Relaxed surfaces of SrYPd2 (Pmmn)

Miller indices refer to the conventional cell with roughly a = 4.0 Å, b = 4.5 Å, c = 10.9 Å. A slab's termination, or an adsorbate's site, needn't be the most stable one. Unless it was free, the lattice is the bulk crystal's, which may come from another functional.

A (001) slab (4 Pd, 2 Sr and 2 Y atoms), relaxed in r2SCAN:
8
Lattice="3.9566 0 0 0 4.4792 0 0 0 23.9404" pbc="T T F"
Sr 0.989 1.12 7.678
Pd 2.967 3.359 8.66
Pd 2.967 1.12 10.296
Y 0.989 3.359 10.806
Y 2.967 1.12 13.135
Pd 0.989 3.359 13.644
Pd 0.989 1.12 15.281
Sr 2.967 3.359 16.262

A (001) slab with SrY beyond the crystal's formula (14 Pd, 8 Sr and 8 Y atoms), relaxed in r2SCAN:
30
Lattice="3.9566 0 0 0 8.9584 0 0 0 35.1828" pbc="T T F"
Sr 0.989 1.08 7.751
Sr 0.989 5.639 7.752
Pd 2.967 7.839 8.682
Pd 2.967 1.195 10.275
Pd 2.967 5.525 10.276
Y 0.989 7.838 10.803
Y 0.989 3.36 10.863
Y 2.967 1.127 13.14
Y 2.967 5.592 13.144
Pd 0.989 3.359 13.648
Pd 0.989 7.839 13.622
Pd 0.989 1.119 15.336
Pd 0.989 5.6 15.34
Sr 2.967 7.842 16.233
Sr 2.967 3.356 16.252
Sr 0.989 5.602 18.931
Sr 0.989 1.117 18.95
Pd 2.967 3.359 19.843
Pd 2.967 7.84 19.846
Pd 2.967 5.599 21.535
Pd 2.967 1.12 21.561
Y 0.989 3.366 22.039
Y 0.989 7.832 22.043
Y 2.967 5.598 24.32
Y 2.967 1.121 24.379
Pd 0.989 3.434 24.906
Pd 0.989 7.763 24.907
Pd 0.989 1.12 26.501
Sr 2.967 3.319 27.431
Sr 2.967 7.879 27.432

A (001) slab with Pd4Sr8 beyond the crystal's formula (12 Pd, 12 Sr and 4 Y atoms), relaxed in r2SCAN:
28
Lattice="4.4792 0 0 0 7.9133 0 0 0 34.5478" pbc="T T F"
Sr 3.364 3.172 6.664
Sr 1.121 7.461 7.157
Pd 1.122 2.569 8.661
Sr 3.357 4.885 10.023
Pd 1.118 6.918 10.021
Sr 3.36 1.003 10.194
Sr 1.116 2.943 12.964
Sr 1.117 6.876 13.026
Pd 3.357 0.993 13.907
Pd 3.357 4.867 13.914
Pd 1.118 0.957 15.602
Pd 1.118 4.9 15.616
Y 3.359 2.93 16.099
Y 3.359 6.889 16.102
Y 1.12 0.955 18.446
Y 1.12 4.907 18.449
Pd 3.361 2.918 18.937
Pd 3.361 6.895 18.941
Pd 1.122 2.887 20.639
Pd 1.122 6.928 20.636
Sr 3.362 4.898 21.523
Sr 3.363 0.963 21.582
Sr 1.12 6.941 24.353
Sr 1.123 2.91 24.523
Pd 3.361 4.943 24.528
Pd 3.357 0.592 25.886
Sr 3.358 5.488 27.391
Sr 1.115 1.197 27.883
